Relaxed structures: P4132 Nb3Al2C(100) on P63/mcm Nb5N6(10-10)

2 cells of Nb3Al2C(100) on 2 of Nb5N6(10-10), with [01-1] along [0001]; the film is strained by +3.9% and +3.7% in the plane and −2.2% along its normal. The learned potential PET-MAD placed the film on the substrate, for up to three pairs of terminations. DFT then relaxed up to 6 Å on each side of the interface, with the rest of the substrate held and the rest of the film rigid, and the same atoms of each slab alone.

The interface (28 Al, 14 C, 72 N and 102 Nb atoms), relaxed in r2SCAN+rVV10:
216
Lattice="0 10.3869 0 -10.3995 0 0 0 0 38.4" pbc="T T F"
N -6.847 1.208 7.029
N -1.647 1.208 7.029
N -6.845 3.986 7.024
N -1.645 3.986 7.024
N -8.75 6.404 7.032
N -3.55 6.404 7.032
N -8.754 9.18 7.028
N -3.554 9.18 7.028
Nb -8.361 2.602 7.121
Nb -3.161 2.602 7.121
Nb -7.24 7.792 7.123
Nb -2.04 7.792 7.123
Nb -10.395 5.19 7.244
Nb -5.196 5.19 7.244
Nb -5.199 0.002 7.252
Nb 0 0.002 7.252
Nb -7.795 0.001 8.524
Nb -2.595 0.001 8.524
N -9.504 1.274 8.484
N -4.304 1.274 8.484
N -9.51 3.923 8.492
N -4.31 3.923 8.492
Nb -7.795 5.187 8.52
Nb -2.595 5.187 8.52
N -6.092 6.465 8.482
N -0.892 6.465 8.482
N -6.09 9.114 8.49
N -0.89 9.114 8.49
Nb -6.025 2.6 8.56
Nb -0.825 2.6 8.56
Nb -9.576 7.791 8.561
Nb -4.377 7.791 8.561
N -6.965 1.273 10.06
N -1.765 1.273 10.06
Nb -8.692 2.598 10.071
Nb -3.492 2.598 10.071
N -6.961 3.922 10.06
N -1.761 3.922 10.06
N -8.631 6.467 10.06
N -3.431 6.467 10.06
Nb -6.906 7.79 10.074
Nb -1.707 7.79 10.074
N -8.637 9.115 10.06
N -3.437 9.115 10.06
Nb -6.037 2.596 11.509
Nb -0.837 2.596 11.509
Nb -7.802 5.191 11.544
Nb -2.603 5.191 11.544
Nb -9.562 7.79 11.51
Nb -4.362 7.79 11.51
Nb -7.8 10.384 11.543
Nb -2.601 10.384 11.543
N -9.508 1.272 11.578
N -4.308 1.272 11.578
N -9.512 3.922 11.576
N -4.312 3.922 11.576
N -6.091 6.464 11.581
N -0.891 6.464 11.581
N -6.088 9.117 11.577
N -0.889 9.117 11.577
Nb -5.2 0 13.041
Nb 0 0 13.041
N -6.915 1.266 13.01
N -1.715 1.266 13.01
N -6.915 3.927 13.01
N -1.715 3.927 13.01
Nb -5.2 5.193 13.041
Nb 0 5.193 13.041
N -8.684 6.46 13.01
N -3.485 6.46 13.01
N -8.684 9.12 13.01
N -3.485 9.12 13.01
Nb -8.643 2.597 13.082
Nb -3.443 2.597 13.082
Nb -6.956 7.79 13.082
Nb -1.756 7.79 13.082
N -9.555 1.271 14.534
N -4.347 1.283 14.531
Nb -6.095 2.598 14.518
Nb -0.906 2.594 14.549
N -4.358 3.946 14.535
N -6.019 6.468 14.544
N -6.024 9.107 14.536
N -0.856 9.092 14.543
N -9.575 3.928 14.559
N -0.854 6.458 14.57
Nb -9.502 7.776 14.553
Nb -4.276 7.79 14.556
Nb -10.366 10.352 15.949
Nb -5.182 0.006 15.987
N -6.902 1.27 15.995
Nb -8.649 2.576 15.999
Nb -3.424 2.632 16.004
N -6.92 3.906 15.989
Nb -0.063 5.135 16.035
N -8.706 6.461 16.05
Nb -6.953 7.814 16.004
N -1.689 1.293 16.062
N -1.711 3.944 16.129
Nb -5.191 5.209 16.069
N -3.486 6.497 16.144
Nb -1.74 7.792 16.075
N -8.695 9.093 16.089
N -3.462 9.112 16.062
Nb -7.737 5.234 17.431
Nb -7.709 0.045 17.518
Nb -2.603 0.049 17.466
N -4.331 1.254 17.534
Nb -6.002 2.62 17.475
N -9.511 3.919 17.529
N -4.3 3.968 17.509
N -6.058 6.505 17.51
N -9.588 1.17 17.564
Nb -0.835 2.616 17.615
Nb -9.568 7.73 17.623
Nb -4.359 7.843 17.611
N -6.046 9.173 17.604
N -0.888 6.424 17.672
N -0.825 9.175 17.659
Nb -2.712 5.366 17.825
N -1.66 1.243 18.936
Nb -8.589 2.483 18.939
N -6.992 3.921 18.916
N -8.64 9.124 18.914
N -6.833 1.301 18.973
Nb -3.454 2.611 18.96
N -8.754 6.296 18.976
Nb -6.97 7.725 18.997
N -3.494 6.595 19.123
N -3.435 9.241 19.095
Al -10.289 10.371 19.08
N -1.847 4 19.212
Nb -1.726 7.845 19.227
Nb -5.29 10.385 19.624
Nb -0.226 5.33 19.771
Al -6.081 2.805 20.191
Nb -7.683 5.243 20.388
Nb -2.517 0.292 20.505
C -9.17 0.936 20.526
C -6.08 6.582 20.665
Nb -4.378 7.902 20.671
Al -8.166 9.336 20.828
Al -2.315 3.712 21.214
Nb -9.908 2.87 21.266
C -9.433 5.015 21.641
C -4.349 9.998 21.561
Nb -5.074 4.975 21.741
Al -2.313 6.334 21.843
Al -7.604 1.181 21.925
Nb -0.08 10.255 21.86
Nb -4.553 1.809 22.103
Nb -9.937 7.178 22.064
Al -6.891 7.123 22.646
Nb -7.637 3.909 22.789
Nb -2.603 9.159 22.817
Al -1.693 1.795 22.941
C -5.475 3.523 23.3
Nb -0.371 4.57 23.323
C -0.429 8.716 23.346
Nb -5.577 9.654 23.335
Al -4.283 6.951 23.642
Al -9.517 1.767 23.776
Nb -8.588 9.201 23.798
Nb -3.347 4.028 23.876
Nb -6.441 1.863 24.467
Nb -1.272 7.067 24.471
Al -8.659 6.233 24.605
Al -3.532 1 24.69
Nb -5.972 4.934 25.017
C -6.935 10.117 25.01
C -1.717 4.92 25.056
Nb -0.819 10.11 25.053
Al -8.727 3.644 25.398
Al -3.528 8.838 25.398
Nb -1.244 2.766 25.61
Nb -6.444 7.96 25.61
Nb -8.593 0.628 26.198
Nb -3.393 5.822 26.198
Al -4.273 2.912 26.378
Al -9.472 8.105 26.378
Nb -5.567 0.16 26.755
C -0.355 1.066 26.774
Nb -0.367 5.353 26.755
C -5.554 6.26 26.774
Al -6.844 2.91 27.14
Al -1.644 8.104 27.14
Nb -2.51 0.604 27.352
Nb -7.709 5.798 27.352
Nb -9.865 2.748 27.949
Nb -4.665 7.941 27.949
Al -2.393 3.618 28.14
Al -7.593 8.812 28.14
C -9.411 4.928 28.493
Nb -5.084 4.921 28.506
Nb -10.284 10.115 28.506
C -4.211 10.122 28.493
Al -7.551 0.971 28.869
Al -2.352 6.164 28.869
Nb -4.673 1.91 28.992
Nb -9.873 7.104 28.992
Nb -7.66 4.064 29.681
Nb -2.46 9.258 29.681
Al -1.648 1.785 29.962
Nb -0.389 4.462 30.034
Al -6.848 6.978 29.962
Nb -5.588 9.655 30.034
C -5.57 3.643 30.279
C -0.371 8.837 30.279
Al -9.248 1.841 30.636
Al -4.049 7.034 30.636
Nb -3.543 3.908 30.72
Nb -8.743 9.102 30.72
Nb -6.281 1.881 31.207
Nb -1.081 7.075 31.207
Al -3.71 0.906 31.436
Al -8.91 6.099 31.436

The strained slab of P4132 Nb3Al2C(100) alone (28 Al, 14 C and 42 Nb atoms), relaxed in r2SCAN+rVV10:
84
Lattice="0 10.3869 0 -10.3995 0 0 0 0 25.6" pbc="T T F"
Nb -5.584 0.172 7.182
Nb -0.384 5.365 7.182
Al -6.752 2.894 7.307
Al -1.552 8.087 7.307
Nb -2.548 0.359 7.446
Nb -7.748 5.553 7.446
C -0.929 1.543 7.779
C -6.129 6.736 7.779
Nb -9.711 2.792 7.997
Nb -4.511 7.985 7.997
Al -2.193 3.379 8.051
Al -7.393 8.572 8.051
C -9.402 4.865 8.617
C -4.202 10.058 8.617
Nb -5.182 4.905 8.707
Nb -10.382 10.099 8.707
Al -7.622 0.873 8.865
Al -2.422 6.067 8.865
Nb -4.579 1.838 9.083
Nb -9.779 7.032 9.083
Nb -7.742 4.044 9.803
Nb -2.543 9.238 9.803
Al -1.606 1.69 9.931
Al -6.806 6.883 9.931
C -5.557 3.497 10.261
Nb -0.371 4.422 10.306
C -0.358 8.691 10.261
Nb -5.57 9.616 10.306
Al -9.411 1.721 10.644
Al -4.211 6.915 10.644
Nb -3.335 3.962 10.815
Nb -8.535 9.155 10.815
Nb -6.413 1.859 11.462
Nb -1.213 7.052 11.462
Al -3.506 0.98 11.67
Al -8.706 6.173 11.67
Nb -5.958 4.908 12.006
C -1.7 4.899 12.014
C -6.9 10.092 12.014
Nb -0.758 10.101 12.006
Al -8.698 3.605 12.383
Al -3.498 8.799 12.383
Nb -1.214 2.727 12.595
Nb -6.414 7.921 12.595
Nb -8.564 0.59 13.184
Nb -3.364 5.783 13.184
Al -4.243 2.873 13.364
Al -9.443 8.067 13.364
Nb -5.537 0.121 13.741
Nb -0.338 5.314 13.741
C -0.325 1.027 13.76
C -5.525 6.221 13.76
Al -6.815 2.871 14.126
Al -1.615 8.065 14.126
Nb -2.48 0.565 14.338
Nb -7.68 5.759 14.338
Nb -9.836 2.709 14.935
Nb -4.636 7.902 14.935
Al -2.364 3.579 15.126
Al -7.563 8.773 15.126
C -9.381 4.889 15.479
Nb -5.055 4.883 15.492
Nb -10.255 10.076 15.492
C -4.182 10.083 15.479
Al -7.522 0.932 15.855
Al -2.322 6.126 15.855
Nb -4.644 1.871 15.978
Nb -9.844 7.065 15.978
Nb -7.631 4.025 16.667
Nb -2.431 9.219 16.667
Al -1.618 1.746 16.948
Al -6.818 6.939 16.948
Nb -0.359 4.423 17.02
Nb -5.559 9.617 17.02
C -5.541 3.604 17.265
C -0.341 8.798 17.265
Al -9.219 1.802 17.622
Al -4.019 6.995 17.622
Nb -3.514 3.869 17.706
Nb -8.713 9.063 17.706
Nb -6.251 1.842 18.192
Nb -1.052 7.036 18.192
Al -3.681 0.867 18.422
Al -8.881 6.061 18.422

The interface (28 Al, 14 C, 72 N and 102 Nb atoms), relaxed in r2SCAN+rVV10:
216
Lattice="0 10.3869 0 -10.3995 0 0 0 0 38.4" pbc="T T F"
N -9.639 1.29 6.862
N -4.44 1.29 6.862
Nb -5.894 2.599 6.881
Nb -0.695 2.599 6.881
N -9.639 3.904 6.862
N -4.439 3.904 6.862
N -5.956 6.483 6.866
N -0.756 6.483 6.866
Nb -9.706 7.793 6.885
Nb -4.506 7.793 6.885
N -5.959 9.1 6.866
N -0.759 9.1 6.866
Nb -5.202 0.007 8.111
Nb -0.002 0.007 8.111
Nb -10.398 5.193 8.111
Nb -5.198 5.193 8.111
Nb -8.634 2.598 8.229
Nb -3.434 2.598 8.229
Nb -6.965 7.793 8.23
Nb -1.765 7.793 8.23
N -6.896 1.284 8.257
N -1.696 1.284 8.257
N -6.896 3.911 8.257
N -1.696 3.911 8.257
N -8.704 6.478 8.261
N -3.504 6.478 8.261
N -8.704 9.105 8.26
N -3.504 9.105 8.26
N -9.472 1.284 9.72
N -4.272 1.284 9.72
N -9.475 3.911 9.72
N -4.276 3.911 9.72
N -6.126 6.478 9.719
N -0.926 6.478 9.719
N -6.125 9.103 9.721
N -0.925 9.103 9.721
Nb -7.8 0 9.807
Nb -2.6 0 9.807
Nb -6.015 2.596 9.803
Nb -0.816 2.596 9.803
Nb -7.796 5.19 9.804
Nb -2.596 5.19 9.804
Nb -9.583 7.791 9.803
Nb -4.383 7.791 9.803
N -6.952 1.268 11.257
N -1.752 1.268 11.257
Nb -8.687 2.598 11.274
Nb -3.487 2.598 11.274
N -6.948 3.927 11.257
N -1.748 3.927 11.257
N -8.646 6.463 11.255
N -3.446 6.463 11.255
Nb -6.912 7.791 11.275
Nb -1.712 7.791 11.275
N -8.652 9.121 11.257
N -3.453 9.121 11.257
Nb -6.043 2.597 12.722
Nb -0.843 2.597 12.722
Nb -9.556 7.79 12.722
Nb -4.356 7.79 12.722
Nb -7.8 0 12.762
Nb -2.6 0 12.762
N -9.515 1.266 12.793
N -4.315 1.266 12.793
N -9.515 3.927 12.793
N -4.315 3.927 12.793
Nb -7.8 5.193 12.762
Nb -2.6 5.193 12.762
N -6.084 6.46 12.793
N -0.885 6.46 12.793
N -6.084 9.12 12.793
N -0.885 9.12 12.793
N -6.905 1.259 14.239
N -1.707 1.262 14.225
N -6.903 3.928 14.24
N -1.711 3.94 14.225
N -3.491 6.45 14.224
N -8.685 6.459 14.233
N -8.69 9.129 14.232
N -3.486 9.125 14.233
Nb -10.398 0.01 14.268
Nb -8.629 2.6 14.307
Nb -3.441 2.594 14.3
Nb -10.387 5.189 14.302
Nb -5.208 5.194 14.299
Nb -6.964 7.801 14.306
Nb -1.758 7.788 14.302
Nb -5.202 10.375 14.31
N -9.531 1.284 15.742
Nb -0.897 2.605 15.743
N -4.359 3.885 15.747
N -6.082 6.503 15.74
N -0.829 9.095 15.747
N -4.332 1.268 15.76
Nb -6.1 2.577 15.792
N -9.56 3.936 15.78
N -0.852 6.471 15.755
Nb -9.486 7.776 15.768
Nb -4.294 7.781 15.754
N -6.033 9.132 15.805
N -1.686 1.297 17.234
Nb -5.212 5.205 17.158
Nb -10.275 10.306 17.189
Nb -5.206 0.086 17.287
Nb -8.624 2.554 17.258
Nb -3.415 2.623 17.262
N -6.876 3.862 17.33
N -1.738 3.915 17.265
Nb -0.07 5.244 17.285
N -3.439 6.4 17.29
N -8.703 6.521 17.324
Nb -6.951 7.816 17.292
Nb -1.774 7.764 17.265
N -3.485 9.03 17.26
N -6.913 1.268 17.444
N -8.664 9.107 17.383
Nb -2.607 0.004 18.558
N -9.549 1.237 18.64
Nb -0.81 2.637 18.705
N -9.55 3.914 18.691
N -4.401 4.052 18.695
Nb -7.883 5.169 18.658
N -6.092 6.461 18.694
N -0.858 9.233 18.721
Nb -4.318 7.675 18.756
Nb -9.705 7.755 18.841
N -5.992 9.158 18.756
N -4.233 1.251 18.872
Nb -5.881 2.533 18.886
Nb -2.58 5.145 18.908
N -0.909 6.418 18.879
Nb -7.748 0.031 19.105
Nb -0.172 0.327 20.239
Nb -5.256 5.384 20.196
Al -5.077 9.62 20.403
Al -9.776 4.225 20.549
C -3.283 6.048 20.703
Nb -3.421 1.461 20.883
C -8.552 0.605 20.974
Nb -8.44 6.59 21.115
Al -2.51 9.119 21.122
Al -7.235 3.803 21.204
Nb -1.126 6.422 21.184
Nb -6.533 1.109 21.531
Al -1.319 3.086 21.905
Nb -9.314 9.142 22.036
Nb -4.171 3.902 22.155
Al -6.513 8.356 22.278
Nb -3.853 7.039 22.52
C -4.715 1.829 22.628
Nb -9.079 1.861 22.638
C -9.902 7.071 22.596
Al -1.335 0.517 22.886
Al -6.434 5.728 22.917
Nb -9.52 4.91 23.148
Nb -4.293 10.077 23.127
Nb -1.239 7.946 23.673
Nb -6.418 2.754 23.8
Al -2.026 5.025 23.826
Al -7.291 10.217 23.991
Nb -3.368 2.306 24.314
C -8.57 3.229 24.285
Nb -8.57 7.502 24.338
C -3.375 8.369 24.287
Al -4.599 5.016 24.672
Al -9.877 10.202 24.652
Nb -0.36 2.743 24.844
Nb -5.52 7.92 24.876
Nb -7.666 4.892 25.481
Nb -2.476 10.078 25.457
Al -5.399 0.565 25.672
Al -0.199 5.758 25.672
Nb -8.124 1.847 26.029
C -2.042 1.843 26.034
C -7.242 7.037 26.034
Nb -2.925 7.041 26.029
Al -5.397 3.133 26.392
Al -0.197 8.327 26.392
Nb -2.477 4.006 26.603
Nb -7.677 9.199 26.603
Nb -0.329 0.958 27.16
Nb -5.529 6.152 27.16
Al -9.845 3.903 27.407
Al -4.645 9.096 27.407
C -8.536 0.477 27.75
C -3.336 5.671 27.75
Nb -3.366 1.415 27.769
Nb -8.565 6.608 27.769
Al -7.285 3.895 28.14
Al -2.085 9.089 28.14
Nb -6.376 1.004 28.381
Nb -1.176 6.198 28.381
Nb -4.279 3.997 28.901
Nb -9.478 9.191 28.901
Al -1.318 3.134 29.106
Al -6.518 8.328 29.106
Nb -9.048 1.809 29.405
Nb -3.848 7.003 29.405
C -4.768 1.847 29.593
C -9.967 7.041 29.593
Al -1.389 0.589 29.891
Al -6.589 5.782 29.891
Nb -9.437 4.877 30.071
Nb -4.237 10.07 30.071
Nb -6.599 2.853 30.658
Nb -1.4 8.046 30.658
Al -1.932 4.933 30.946
Al -7.132 10.126 30.946
Nb -3.343 2.412 30.954
Nb -8.543 7.605 30.954
C -8.635 3.124 31.136
C -3.435 8.318 31.136
Al -4.645 4.975 31.502
Al -9.845 10.168 31.502
Nb -0.104 2.651 31.63
Nb -5.304 7.844 31.63

The strained slab of P4132 Nb3Al2C(100) alone (28 Al, 14 C and 42 Nb atoms), relaxed in r2SCAN+rVV10:
84
Lattice="0 10.3869 0 -10.3995 0 0 0 0 25.6" pbc="T T F"
Nb -0.109 1.095 7.223
Nb -5.308 6.288 7.223
Al -9.783 3.975 7.275
Al -4.583 9.169 7.275
C -8.618 0.651 7.683
C -3.418 5.844 7.683
Nb -3.275 1.33 7.905
Al -7.086 3.999 7.894
Nb -8.475 6.524 7.905
Al -1.885 9.192 7.894
Nb -6.561 0.875 8.193
Nb -1.361 6.069 8.193
Nb -4.173 4.033 8.744
Nb -9.372 9.227 8.744
Al -1.306 3.185 8.919
Al -6.506 8.379 8.919
C -4.739 1.897 9.229
C -9.939 7.091 9.229
Nb -9.019 1.925 9.438
Nb -3.819 7.118 9.438
Al -1.258 0.624 9.727
Al -6.457 5.817 9.727
Nb -9.453 4.93 9.933
Nb -4.253 10.123 9.933
Nb -6.338 2.697 10.457
Nb -1.138 7.891 10.457
Al -2.034 5.029 10.701
Al -7.233 10.223 10.701
Nb -3.332 2.321 11.061
C -8.483 3.279 11.083
Nb -8.531 7.515 11.061
C -3.284 8.472 11.083
Al -4.597 5.025 11.415
Al -9.797 10.218 11.415
Nb -0.289 2.785 11.656
Nb -5.489 7.978 11.656
Nb -7.614 4.926 12.268
Nb -2.414 10.119 12.268
Al -5.362 0.604 12.438
Al -0.162 5.798 12.438
Nb -8.087 1.887 12.796
C -2.005 1.882 12.801
C -7.205 7.076 12.801
Nb -2.887 7.08 12.796
Al -5.359 3.173 13.159
Al -0.16 8.366 13.159
Nb -2.44 4.045 13.37
Nb -7.64 9.239 13.37
Nb -0.292 0.997 13.926
Nb -5.491 6.191 13.926
Al -9.808 3.942 14.173
Al -4.608 9.136 14.173
C -8.498 0.517 14.516
Nb -3.328 1.454 14.536
C -3.298 5.71 14.516
Nb -8.528 6.647 14.536
Al -7.248 3.935 14.906
Al -2.048 9.128 14.906
Nb -6.339 1.044 15.148
Nb -1.139 6.237 15.148
Nb -4.241 4.037 15.668
Nb -9.441 9.23 15.668
Al -1.28 3.173 15.872
Al -6.48 8.367 15.872
Nb -9.011 1.849 16.172
Nb -3.811 7.042 16.172
C -4.73 1.887 16.36
C -9.93 7.08 16.36
Al -1.351 0.628 16.658
Al -6.551 5.821 16.658
Nb -9.399 4.916 16.838
Nb -4.199 10.11 16.838
Nb -6.562 2.892 17.425
Nb -1.362 8.086 17.425
Nb -3.306 2.451 17.721
Al -1.895 4.972 17.713
Nb -8.506 7.645 17.721
Al -7.094 10.165 17.713
C -8.597 3.163 17.903
C -3.398 8.357 17.903
Al -4.607 5.014 18.268
Al -9.807 10.208 18.268
Nb -0.067 2.69 18.396
Nb -5.266 7.884 18.396

The interface (28 Al, 14 C, 72 N and 102 Nb atoms), relaxed in r2SCAN+rVV10:
216
Lattice="0 10.3869 0 -10.3995 0 0 0 0 38.4" pbc="T T F"
N -9.639 1.29 6.777
N -4.44 1.29 6.777
Nb -5.894 2.599 6.796
Nb -0.695 2.599 6.796
N -9.639 3.904 6.778
N -4.439 3.904 6.778
N -5.956 6.483 6.782
N -0.756 6.483 6.782
Nb -9.706 7.793 6.8
Nb -4.506 7.793 6.8
N -5.959 9.1 6.782
N -0.759 9.1 6.782
Nb -5.202 0.007 8.026
Nb -0.002 0.007 8.026
Nb -10.398 5.193 8.026
Nb -5.198 5.193 8.026
Nb -8.634 2.598 8.145
Nb -3.434 2.598 8.145
Nb -6.965 7.793 8.145
Nb -1.765 7.793 8.145
N -6.896 1.284 8.172
N -1.696 1.284 8.172
N -6.896 3.911 8.172
N -1.696 3.911 8.172
N -8.704 6.478 8.176
N -3.504 6.478 8.176
N -8.704 9.105 8.175
N -3.504 9.105 8.175
N -9.472 1.284 9.635
N -4.272 1.284 9.635
N -9.475 3.911 9.635
N -4.276 3.911 9.635
N -6.126 6.478 9.635
N -0.926 6.478 9.635
N -6.125 9.103 9.636
N -0.925 9.103 9.636
Nb -7.8 0 9.722
Nb -2.6 0 9.722
Nb -6.015 2.596 9.718
Nb -0.816 2.596 9.718
Nb -7.796 5.19 9.719
Nb -2.596 5.19 9.719
Nb -9.583 7.791 9.718
Nb -4.383 7.791 9.718
N -6.952 1.268 11.172
N -1.752 1.268 11.172
Nb -8.687 2.598 11.189
Nb -3.487 2.598 11.189
N -6.948 3.927 11.172
N -1.748 3.927 11.172
N -8.646 6.463 11.171
N -3.446 6.463 11.171
Nb -6.912 7.791 11.191
Nb -1.712 7.791 11.191
N -8.652 9.121 11.172
N -3.453 9.121 11.172
Nb -6.043 2.597 12.637
Nb -0.843 2.597 12.637
Nb -9.556 7.79 12.637
Nb -4.356 7.79 12.637
Nb -7.8 0 12.677
Nb -2.6 0 12.677
N -9.515 1.266 12.708
N -4.315 1.266 12.708
N -9.515 3.927 12.708
N -4.315 3.927 12.708
Nb -7.8 5.193 12.677
Nb -2.6 5.193 12.677
N -6.084 6.46 12.708
N -0.885 6.46 12.708
N -6.084 9.12 12.708
N -0.885 9.12 12.708
N -6.91 1.256 14.136
N -1.706 1.264 14.149
N -6.911 3.934 14.14
N -1.707 3.939 14.15
N -8.691 9.131 14.142
Nb -5.184 0.008 14.207
Nb -8.636 2.595 14.207
Nb -3.428 2.601 14.211
Nb -10.393 5.193 14.238
Nb -5.204 5.197 14.225
N -3.496 6.447 14.15
N -8.694 6.457 14.15
Nb -6.964 7.791 14.22
Nb -1.772 7.786 14.213
N -3.496 9.121 14.156
Nb -0.013 10.381 14.228
N -4.321 1.293 15.647
N -9.56 1.274 15.67
Nb -6.098 2.597 15.651
Nb -0.896 2.602 15.681
N -9.543 3.919 15.671
N -4.377 3.946 15.68
N -0.822 6.441 15.689
N -6.067 6.464 15.685
Nb -9.501 7.798 15.671
Nb -4.311 7.768 15.688
N -6.031 9.113 15.678
N -0.856 9.105 15.668
Nb -5.27 0.106 17.139
Nb -8.632 2.58 17.133
Nb -1.768 7.718 17.13
N -6.961 1.266 17.206
N -1.651 1.335 17.227
Nb -3.411 2.625 17.168
N -6.895 3.861 17.186
Nb -0.052 5.069 17.243
N -8.741 6.548 17.226
Nb -7.006 7.869 17.188
N -8.62 9.159 17.229
Nb -10.31 10.344 17.214
N -1.73 3.907 17.312
Nb -5.229 5.267 17.273
N -3.497 6.452 17.269
N -3.571 8.994 17.264
Nb -2.524 10.329 18.38
N -4.322 3.982 18.529
Nb -7.88 5.106 18.51
N -9.532 1.253 18.568
Nb -5.878 2.507 18.612
N -0.909 6.442 18.57
N -0.917 9.076 18.649
N -6.045 9.259 18.591
N -4.164 1.23 18.738
N -6.246 6.482 18.729
Nb -9.597 7.902 18.701
Nb -0.74 2.679 18.808
Nb -4.555 7.7 18.773
Nb -7.877 0.086 18.891
N -9.537 3.984 18.985
Nb -2.785 5.352 18.956
Nb -5.275 0.12 20.15
Nb -10.381 5.676 20.268
C -3.456 6.653 20.406
Al -1.179 8.912 20.564
Al -6.441 3.879 20.724
Nb -7.246 6.587 20.67
Nb -2.361 1.122 20.835
C -0.603 2.219 21.063
Nb -9.236 3.421 21.076
Al -1.954 3.964 21.33
Al -7.523 9.331 21.435
Nb -4.084 8.504 21.452
C -8.911 5.535 21.832
Al -7.244 1.546 21.911
C -3.99 0.315 21.96
Nb -10.007 0.43 21.966
Nb -4.669 5.598 21.954
Al -1.991 6.7 22.079
Nb -4.471 2.497 22.335
Nb -9.569 7.671 22.305
Nb -7.337 4.7 23.088
Nb -2.169 9.784 23.072
Al -1.263 2.341 23.225
Al -6.413 7.596 23.169
Nb -10.385 5.083 23.515
C -0.018 9.384 23.532
C -5.191 4.197 23.596
Nb -5.268 10.256 23.601
Al -9.034 2.376 23.878
Nb -3.009 4.588 24.044
Al -3.867 7.518 23.992
Nb -8.271 9.806 24.104
Nb -6.106 2.487 24.713
Nb -0.858 7.694 24.727
Al -3.195 1.628 24.923
Al -8.354 6.844 24.913
C -1.342 5.541 25.239
C -6.599 0.352 25.276
Nb -0.453 0.368 25.277
Nb -5.63 5.537 25.306
Al -8.368 4.258 25.649
Al -3.168 9.451 25.649
Nb -0.884 3.38 25.861
Nb -6.084 8.573 25.861
Nb -8.234 1.242 26.449
Nb -3.034 6.436 26.449
Al -3.913 3.526 26.63
Al -9.113 8.719 26.63
Nb -5.208 0.774 27.006
C -10.395 1.68 27.025
Nb -0.008 5.967 27.006
C -5.195 6.873 27.025
Al -6.485 3.524 27.391
Al -1.285 8.717 27.391
Nb -2.15 1.218 27.604
Nb -7.35 6.411 27.604
Nb -9.506 3.362 28.201
Nb -4.306 8.555 28.201
Al -2.034 4.232 28.391
Al -7.233 9.426 28.391
C -3.852 0.349 28.744
C -9.051 5.542 28.744
Nb -9.925 0.342 28.757
Nb -4.725 5.535 28.757
Al -7.192 1.585 29.121
Al -1.992 6.778 29.121
Nb -4.314 2.524 29.244
Nb -9.514 7.718 29.244
Nb -7.301 4.678 29.933
Nb -2.101 9.871 29.933
Al -1.288 2.399 30.213
Al -6.488 7.592 30.213
Nb -0.029 5.076 30.286
Nb -5.229 10.269 30.286
C -5.211 4.257 30.53
C -0.011 9.451 30.53
Al -8.889 2.455 30.888
Al -3.69 7.648 30.888
Nb -3.184 4.522 30.971
Nb -8.383 9.715 30.971
Nb -5.921 2.495 31.458
Nb -0.722 7.689 31.458
Al -3.351 1.52 31.687
Al -8.551 6.713 31.687
